Relaxed structures from a DFT study of HF adsorbed on hydroxylated bixbyite In2O3(111), with 3.4 bridging OH per nm²

They can include metastable forms and reference structures, such as a clean host or a free molecule. Learned potentials proposed many of the starting structures, and made any amorphous part.

A slab (FH13In48O78), relaxed in r2SCAN+rVV10 with the first 49 atoms held:
140
Lattice="14.3236 0 0 -7.1618 12.4046 0 0 0 28" pbc="T T F"
H 4.276 0.312 5.001
H 11.913 3.546 5
H 5.291 8.563 5
H 0.086 6.326 5.257
H -1.729 9.163 5.256
H 1.632 9.319 5.257
O 4.125 0.157 5.938
O 12.12 3.493 5.937
O 5.232 8.755 5.94
O -0.043 6.332 6.211
O 1.694 9.202 6.211
O -1.659 9.272 6.21
O 3.449 5.996 6.622
O -3.696 6.417 6.621
O 0.241 12.394 6.621
O 8.838 3.029 6.812
O 5.363 3.233 6.812
O 7.277 6.14 6.812
O 10.528 0.131 6.859
O 2.008 3.218 6.858
O 8.942 9.053 6.859
In -1.904 5.331 7.169
In 3.492 8.091 7.17
In -1.595 11.385 7.169
In 3.666 1.933 7.328
In 7.031 1.986 7.265
In 10.812 2.209 7.328
In 9.084 5.096 7.264
In 5.364 5.319 7.264
In 7 8.26 7.328
In -0.003 8.269 7.389
In 1.7 5.216 7.525
In -3.497 8.32 7.525
In 1.79 11.269 7.525
In 0.347 2.245 7.673
In -5.394 10.978 7.673
In 5.04 11.583 7.672
O 1.87 0.644 7.817
O 12.826 1.298 7.816
O 6.782 10.46 7.818
O -0.257 4.351 8.133
O 3.517 10.007 8.134
O -3.268 10.448 8.133
O 5.279 0.783 8.196
O 11.002 4.181 8.196
O 5.197 7.437 8.195
O -1.653 7.294 8.305
O 1.667 7.327 8.305
O -0.021 10.185 8.306
O 7.316 2.245 9.329
O 5.449 4.946 9.328
O 8.718 5.213 9.33
O 10.552 1.843 9.527
O 3.479 2.343 9.525
O 7.447 8.21 9.523
O 1.94 4.882 9.69
O -3.908 8.28 9.694
O 1.956 11.649 9.685
O 0.291 2.019 9.849
O -5.556 11.138 9.846
O 5.264 11.645 9.846
In 2.058 0.872 10.173
In 5.418 1.283 10.207
In 12.535 1.343 10.173
In 10.503 4.05 10.209
In 5.559 7.067 10.204
In 6.89 10.18 10.155
In 0 4.135 10.314
In -3.571 10.338 10.308
In 3.567 10.341 10.305
In 7.161 4.133 10.365
In 8.761 1.199 10.469
In 3.817 4.215 10.463
In 1.783 6.926 10.454
In 8.901 6.989 10.468
In -2.059 7.392 10.457
In 0.267 10.49 10.455
O -0.295 6.248 10.776
O 1.889 9.025 10.769
O -1.599 9.527 10.771
O 5.188 9.039 10.936
O -3.261 12.387 10.949
O -1.934 3.385 10.952
O 6.878 0.05 11.134
O 10.829 5.938 11.141
O 3.761 6.422 11.129
O 5.599 3.043 11.374
O 8.888 3.331 11.379
O 6.988 6.033 11.381
O 12.65 0.929 12.314
O 1.651 0.962 12.316
O 7.198 10.443 12.296
O 9.137 0.847 12.471
O 0.271 3.941 12.49
O 3.327 4.071 12.466
O 8.985 7.483 12.483
O -3.86 10.199 12.478
O 3.588 10.676 12.471
O 1.49 6.983 12.807
O -1.866 7.62 12.807
O 0.369 10.204 12.802
In 2.108 9.091 12.95
In -0.345 6.027 12.957
In -1.758 9.687 12.953
In -1.684 3.043 13.117
In 5.342 9.45 13.075
In -3.666 12.343 13.119
In 7.161 12.379 13.211
In 7.333 0.005 13.331
In 3.498 6.054 13.325
In 10.654 6.345 13.334
In 5.236 3.164 13.449
In 10.841 0.169 13.484
In 1.894 2.925 13.468
In 8.972 2.941 13.452
In 7.292 6.258 13.453
In 8.782 9.316 13.454
O 3.801 8.148 13.748
O -2.004 5.05 13.771
O -1.778 11.611 13.775
O 7.055 2.123 13.887
O 8.97 5.041 13.895
O 5.473 5.238 13.891
O 3.681 1.839 14.037
O 10.9 2.261 14.044
O 6.898 8.297 14.091
O 0.031 1.93 14.397
O -5.492 11.384 14.385
O 5.485 11.413 14.363
O 2.181 4.785 14.693
O -4.119 8.13 14.69
O 1.932 11.891 14.692
H 6.825 8.937 15.269
H 5.713 11.092 15.253
H -5.554 11.384 15.348
H -0.106 1.921 15.351
H 2.344 4.764 15.64
H -4.226 8.025 15.64
H 1.882 12.003 15.645
F 6.84 9.655 16.037

A slab (FH13In48O78), relaxed in r2SCAN+rVV10 with the first 49 atoms held:
140
Lattice="14.3236 0 0 -7.1618 12.4046 0 0 0 28" pbc="T T F"
H 4.276 0.312 5.001
H 11.913 3.546 5
H 5.291 8.563 5
H 0.086 6.326 5.257
H -1.729 9.163 5.256
H 1.632 9.319 5.257
O 4.125 0.157 5.938
O 12.12 3.493 5.937
O 5.232 8.755 5.94
O -0.043 6.332 6.211
O 1.694 9.202 6.211
O -1.659 9.272 6.21
O 3.449 5.996 6.622
O -3.696 6.417 6.621
O 0.241 12.394 6.621
O 8.838 3.029 6.812
O 5.363 3.233 6.812
O 7.277 6.14 6.812
O 10.528 0.131 6.859
O 2.008 3.218 6.858
O 8.942 9.053 6.859
In -1.904 5.331 7.169
In 3.492 8.091 7.17
In -1.595 11.385 7.169
In 3.666 1.933 7.328
In 7.031 1.986 7.265
In 10.812 2.209 7.328
In 9.084 5.096 7.264
In 5.364 5.319 7.264
In 7 8.26 7.328
In -0.003 8.269 7.389
In 1.7 5.216 7.525
In -3.497 8.32 7.525
In 1.79 11.269 7.525
In 0.347 2.245 7.673
In -5.394 10.978 7.673
In 5.04 11.583 7.672
O 1.87 0.644 7.817
O 12.826 1.298 7.816
O 6.782 10.46 7.818
O -0.257 4.351 8.133
O 3.517 10.007 8.134
O -3.268 10.448 8.133
O 5.279 0.783 8.196
O 11.002 4.181 8.196
O 5.197 7.437 8.195
O -1.653 7.294 8.305
O 1.667 7.327 8.305
O -0.021 10.185 8.306
O 7.312 2.246 9.328
O 5.445 4.944 9.33
O 8.717 5.213 9.328
O 10.55 1.842 9.525
O 3.485 2.345 9.523
O 7.447 8.217 9.526
O 1.94 4.881 9.694
O -3.909 8.274 9.685
O 1.959 11.644 9.69
O 0.289 2.024 9.845
O -5.56 11.142 9.846
O 5.263 11.648 9.848
In 2.058 0.877 10.155
In 5.419 1.281 10.204
In 12.535 1.347 10.172
In 10.499 4.05 10.206
In 5.56 7.071 10.208
In 6.888 10.185 10.173
In -0.009 4.143 10.308
In -3.582 10.324 10.304
In 3.576 10.338 10.314
In 7.159 4.135 10.365
In 8.76 1.198 10.463
In 3.816 4.215 10.468
In 1.785 6.926 10.457
In 8.9 6.988 10.468
In -2.061 7.391 10.454
In 0.268 10.486 10.455
O -0.293 6.257 10.77
O 1.894 9.025 10.777
O -1.603 9.528 10.769
O -1.939 3.388 10.948
O -3.265 12.379 10.936
O 5.192 9.037 10.951
O 6.877 0.046 11.13
O 10.837 5.932 11.133
O 3.762 6.41 11.14
O 5.6 3.036 11.381
O 8.884 3.328 11.374
O 6.99 6.032 11.378
O 12.66 0.949 12.315
O 1.676 1.013 12.296
O 7.19 10.491 12.314
O 9.129 0.846 12.466
O 0.255 3.962 12.477
O 3.345 4.04 12.482
O 9.017 7.49 12.47
O -3.882 10.174 12.47
O 3.608 10.669 12.49
O 1.491 6.978 12.807
O -1.865 7.622 12.801
O 0.365 10.203 12.808
In -1.77 9.685 12.95
In -0.353 6.039 12.953
In 2.11 9.093 12.957
In -1.7 3.059 13.118
In 5.364 9.425 13.116
In -3.697 12.306 13.076
In 0.018 0.012 13.21
In 7.327 0.003 13.324
In 3.497 6.053 13.333
In 10.648 6.348 13.331
In 8.96 2.953 13.449
In 10.838 0.178 13.468
In 1.861 2.948 13.453
In 5.253 3.186 13.452
In 7.286 6.299 13.451
In 8.752 9.304 13.483
O -1.799 11.622 13.748
O -2.01 5.06 13.775
O 3.786 8.144 13.77
O 7.045 2.121 13.891
O 8.953 5.048 13.886
O 5.468 5.248 13.895
O 10.886 2.269 14.036
O 6.911 8.308 14.043
O 3.684 1.826 14.091
O 0.044 1.957 14.383
O -5.469 11.448 14.362
O 5.471 11.467 14.396
O 2.177 4.772 14.691
O -4.107 8.132 14.691
O 1.923 11.901 14.693
H 3.17 1.438 15.269
H 0.069 1.906 15.347
H 5.547 11.351 15.35
H -5.303 11.806 15.251
H 2.326 4.73 15.64
H -4.18 8.033 15.644
H 1.859 12.053 15.64
F 2.544 1.086 16.037

A slab (FH13In48O78), relaxed in r2SCAN+rVV10 with the first 49 atoms held:
140
Lattice="14.3236 0 0 -7.1618 12.4046 0 0 0 28" pbc="T T F"
H 4.276 0.312 5.001
H 11.913 3.546 5
H 5.291 8.563 5
H 0.086 6.326 5.257
H -1.729 9.163 5.256
H 1.632 9.319 5.257
O 4.125 0.157 5.938
O 12.12 3.493 5.937
O 5.232 8.755 5.94
O -0.043 6.332 6.211
O 1.694 9.202 6.211
O -1.659 9.272 6.21
O 3.449 5.996 6.622
O -3.696 6.417 6.621
O 0.241 12.394 6.621
O 8.838 3.029 6.812
O 5.363 3.233 6.812
O 7.277 6.14 6.812
O 10.528 0.131 6.859
O 2.008 3.218 6.858
O 8.942 9.053 6.859
In -1.904 5.331 7.169
In 3.492 8.091 7.17
In -1.595 11.385 7.169
In 3.666 1.933 7.328
In 7.031 1.986 7.265
In 10.812 2.209 7.328
In 9.084 5.096 7.264
In 5.364 5.319 7.264
In 7 8.26 7.328
In -0.003 8.269 7.389
In 1.7 5.216 7.525
In -3.497 8.32 7.525
In 1.79 11.269 7.525
In 0.347 2.245 7.673
In -5.394 10.978 7.673
In 5.04 11.583 7.672
O 1.87 0.644 7.817
O 12.826 1.298 7.816
O 6.782 10.46 7.818
O -0.257 4.351 8.133
O 3.517 10.007 8.134
O -3.268 10.448 8.133
O 5.279 0.783 8.196
O 11.002 4.181 8.196
O 5.197 7.437 8.195
O -1.653 7.294 8.305
O 1.667 7.327 8.305
O -0.021 10.185 8.306
O 7.319 2.24 9.327
O 5.457 4.935 9.32
O 8.723 5.203 9.326
O 10.552 1.845 9.525
O 3.479 2.342 9.521
O 7.445 8.224 9.51
O 1.932 4.884 9.697
O -3.902 8.27 9.689
O 1.959 11.65 9.685
O 5.262 11.647 9.84
O 0.288 2.037 9.854
O -5.559 11.14 9.851
In 12.538 1.343 10.145
In 2.055 0.88 10.176
In 5.416 1.278 10.206
In 10.494 4.046 10.204
In 5.562 7.07 10.202
In 6.885 10.187 10.165
In -0.005 4.159 10.332
In -3.58 10.328 10.319
In 3.574 10.339 10.308
In 7.158 4.127 10.367
In 8.887 6.99 10.434
In 8.758 1.193 10.465
In 3.822 4.217 10.456
In 1.802 6.931 10.463
In -2.058 7.378 10.459
In 0.267 10.481 10.458
O -0.303 6.254 10.812
O 1.897 9.041 10.758
O -1.606 9.51 10.789
O 5.198 9.041 10.944
O -3.268 12.381 10.947
O -1.941 3.385 10.955
O 6.873 0.038 11.133
O 3.786 6.406 11.119
O 10.83 5.924 11.156
O 5.608 3.03 11.375
O 8.888 3.325 11.376
O 7.002 6.032 11.361
O 12.651 0.905 12.286
O 1.645 1 12.317
O 7.178 10.491 12.31
O 3.332 4.049 12.446
O 8.971 7.549 12.416
O 9.129 0.844 12.468
O 0.201 3.985 12.547
O -3.877 10.198 12.5
O 3.611 10.666 12.483
O 1.561 7.002 12.719
O -1.897 7.584 12.837
O 0.366 10.186 12.806
In -0.291 6.101 13.031
In 2.123 9.088 12.951
In -1.765 9.671 12.967
In -1.667 2.956 13.067
In 5.357 9.414 13.109
In -3.666 12.35 13.11
In -7.152 12.402 13.212
In 7.325 0 13.329
In 3.499 6.042 13.339
In 10.549 6.432 13.287
In 8.962 2.959 13.445
In 7.243 6.302 13.439
In 10.825 0.159 13.469
In 1.899 2.971 13.5
In 5.231 3.158 13.45
In 8.725 9.331 13.464
O -2.199 4.98 13.806
O 3.801 8.145 13.775
O -1.781 11.603 13.774
O 7.059 2.121 13.889
O 8.937 5.077 13.866
O 5.47 5.228 13.865
O 3.679 1.832 14.038
O 10.906 2.261 14.023
O 6.905 8.31 14.05
O 0.013 1.937 14.403
O -5.501 11.418 14.408
O 5.464 11.473 14.403
O 2.319 4.744 14.726
H -1.868 5.107 14.713
O -4.165 8.134 14.698
O 1.924 11.893 14.692
H 1.542 5.183 15.116
F -0.131 5.969 15.08
H -0.127 1.947 15.357
H 5.522 11.342 15.355
H -5.422 11.535 15.361
H -4.315 7.962 15.632
H 1.86 11.996 15.645

A slab (FH13In48O78), relaxed in r2SCAN+rVV10 with the first 49 atoms held:
140
Lattice="14.3236 0 0 -7.1618 12.4046 0 0 0 28" pbc="T T F"
H 4.276 0.312 5.001
H 11.913 3.546 5
H 5.291 8.563 5
H 0.086 6.326 5.257
H -1.729 9.163 5.256
H 1.632 9.319 5.257
O 4.125 0.157 5.938
O 12.12 3.493 5.937
O 5.232 8.755 5.94
O -0.043 6.332 6.211
O 1.694 9.202 6.211
O -1.659 9.272 6.21
O 3.449 5.996 6.622
O -3.696 6.417 6.621
O 0.241 12.394 6.621
O 8.838 3.029 6.812
O 5.363 3.233 6.812
O 7.277 6.14 6.812
O 10.528 0.131 6.859
O 2.008 3.218 6.858
O 8.942 9.053 6.859
In -1.904 5.331 7.169
In 3.492 8.091 7.17
In -1.595 11.385 7.169
In 3.666 1.933 7.328
In 7.031 1.986 7.265
In 10.812 2.209 7.328
In 9.084 5.096 7.264
In 5.364 5.319 7.264
In 7 8.26 7.328
In -0.003 8.269 7.389
In 1.7 5.216 7.525
In -3.497 8.32 7.525
In 1.79 11.269 7.525
In 0.347 2.245 7.673
In -5.394 10.978 7.673
In 5.04 11.583 7.672
O 1.87 0.644 7.817
O 12.826 1.298 7.816
O 6.782 10.46 7.818
O -0.257 4.351 8.133
O 3.517 10.007 8.134
O -3.268 10.448 8.133
O 5.279 0.783 8.196
O 11.002 4.181 8.196
O 5.197 7.437 8.195
O -1.653 7.294 8.305
O 1.667 7.327 8.305
O -0.021 10.185 8.306
O 7.312 2.253 9.325
O 5.469 4.962 9.336
O 8.733 5.239 9.34
O 10.541 1.837 9.517
O 3.485 2.352 9.523
O 7.464 8.216 9.555
O 1.949 4.889 9.686
O -3.91 8.27 9.711
O 1.951 11.644 9.685
O 0.289 2.019 9.835
O -5.561 11.138 9.844
O 5.252 11.649 9.839
In 2.058 0.877 10.164
In 5.411 1.29 10.207
In 12.533 1.346 10.15
In 10.494 4.033 10.195
In 5.582 7.077 10.209
In 6.875 10.193 10.152
In 0.004 4.137 10.305
In -3.581 10.334 10.314
In 3.562 10.337 10.305
In 7.177 4.146 10.364
In 8.749 1.193 10.458
In 3.828 4.226 10.46
In 1.791 6.927 10.455
In -2.058 7.387 10.46
In 0.26 10.484 10.452
In 8.917 7.002 10.553
O -0.3 6.253 10.776
O 1.883 9.026 10.77
O -1.606 9.512 10.776
O -1.936 3.382 10.93
O 5.179 9.043 10.928
O -3.269 12.385 10.948
O 6.865 0.042 11.122
O 10.838 5.912 11.136
O 3.779 6.431 11.13
O 5.613 3.055 11.371
O 8.889 3.318 11.375
O 7.047 6.062 11.394
O 12.628 0.93 12.289
O 1.638 1.003 12.285
O 7.142 10.519 12.286
O 0.294 3.934 12.449
O 9.112 0.826 12.46
O 3.342 4.083 12.462
O -3.891 10.184 12.478
O 3.586 10.663 12.479
O 9.13 7.478 12.642
O 1.493 6.977 12.784
O 0.351 10.197 12.796
O -1.886 7.598 12.865
In -1.779 9.674 12.947
In -0.323 6.008 12.956
In 2.088 9.088 12.954
In -1.676 3.006 13.087
In 5.318 9.418 13.087
In -3.693 12.339 13.118
In -0.017 0.033 13.201
In 3.502 6.058 13.327
In 10.701 6.169 13.306
In 0.143 12.391 13.324
In 1.901 2.933 13.443
In 8.94 2.898 13.446
In 5.232 3.163 13.445
In 8.664 9.385 13.417
In 10.818 0.164 13.468
In 7.285 6.274 13.478
O -1.942 4.972 13.754
O 3.755 8.146 13.782
O -1.802 11.598 13.764
O 7.027 2.089 13.89
O 8.926 4.976 13.908
O 5.47 5.232 13.895
O 6.862 8.292 13.948
O 3.674 1.842 14.025
O 10.883 2.249 14.029
O -5.515 11.539 14.33
O 0.002 1.97 14.38
O 5.447 11.466 14.39
O 2.151 4.794 14.673
O 1.909 11.881 14.689
H -0.141 1.965 15.333
F -4.711 9.107 15.26
H 5.512 11.341 15.343
H -5.395 11.396 15.276
O -3.713 6.861 15.427
H -4.141 7.781 15.459
H 2.291 4.776 15.624
H 1.845 12.014 15.639
H 9.984 6.24 15.819
